Relaxed crystal structures

Li3URh4 (P4/mmm), relaxed in r2SCAN:
{"group": "P4/mmm", "cell": {"a": 4.061, "c": 6.819}, "sites": [["Li", "1a", 0, 0, 0], ["Li", "1b", 0, 0, 0.5], ["Li", "1c", 0.5, 0.5, 0], ["U", "1d", 0.5, 0.5, 0.5], ["Rh", "4i", 0, 0.5, 0.2498]]}

Li3Rh2Ga3 (R3m), relaxed in r2SCAN:
{"group": "R3m", "cell": {"a": 4.231, "c": 20.81}, "sites": [["Li", "3a", 0, 0, 0], ["Li", "3a", 0, 0, 0.1289], ["Li", "3a", 0, 0, 0.5001], ["Rh", "3a", 0, 0, 0.2559], ["Rh", "3a", 0, 0, 0.7451], ["Ga", "3a", 0, 0, 0.3799], ["Ga", "3a", 0, 0, 0.6223], ["Ga", "3a", 0, 0, 0.8706]]}

LiRhBi2 (P-3m1), relaxed in r2SCAN:
{"group": "P-3m1", "cell": {"a": 4.308, "c": 5.638}, "sites": [["Li", "1a", 0, 0, 0], ["Rh", "1b", 0, 0, 0.5], ["Bi", "2d", "1/3", "2/3", 0.2882]]}

LiRhBi2 (Cmcm), relaxed in r2SCAN:
{"group": "Cmcm", "cell": {"a": 4.075, "b": 13.035, "c": 7.014}, "sites": [["Li", "4c", 0, 0.0104, 0.25], ["Rh", "4c", 0, 0.8082, 0.25], ["Bi", "8f", 0, 0.3575, 0.0036]]}

LiRhPb2 (Cmcm), relaxed in r2SCAN:
{"group": "Cmcm", "cell": {"a": 3.635, "b": 11.428, "c": 8.374}, "sites": [["Li", "4c", 0, 0.0694, 0.25], ["Rh", "4c", 0, 0.7721, 0.25], ["Pb", "8f", 0, 0.365, 0.0364]]}

Li3Rh2In3 (R3m), relaxed in r2SCAN:
{"group": "R3m", "cell": {"a": 4.514, "c": 22.158}, "sites": [["Li", "3a", 0, 0, 0], ["Li", "3a", 0, 0, 0.1259], ["Li", "3a", 0, 0, 0.4976], ["Rh", "3a", 0, 0, 0.2515], ["Rh", "3a", 0, 0, 0.7454], ["In", "3a", 0, 0, 0.3777], ["In", "3a", 0, 0, 0.6218], ["In", "3a", 0, 0, 0.8687]]}

LiRhCu2 (Cmmm), relaxed in r2SCAN:
{"group": "Cmmm", "cell": {"a": 5.185, "b": 7.128, "c": 2.659}, "sites": [["Li", "2a", 0, 0, 0], ["Rh", "2b", 0.5, 0, 0], ["Cu", "4f", 0.25, 0.25, 0.5]]}

LiSc2Rh3 (P-3m1), relaxed in r2SCAN:
{"group": "P-3m1", "cell": {"a": 4.419, "c": 10.787}, "sites": [["Li", "2d", "1/3", "2/3", 0.1637], ["Sc", "1a", 0, 0, 0], ["Sc", "1b", 0, 0, 0.5], ["Sc", "2d", "1/3", "2/3", 0.6822], ["Rh", "2c", 0, 0, 0.2484], ["Rh", "2d", "1/3", "2/3", 0.416], ["Rh", "2d", "1/3", "2/3", 0.921]]}

LiSc2Rh3 (P4/mmm), relaxed in r2SCAN:
{"group": "P4/mmm", "cell": {"a": 3.161, "c": 9.092}, "sites": [["Li", "1a", 0, 0, 0], ["Sc", "2g", 0, 0, 0.3182], ["Rh", "2h", 0.5, 0.5, 0.1531], ["Rh", "1d", 0.5, 0.5, 0.5]]}
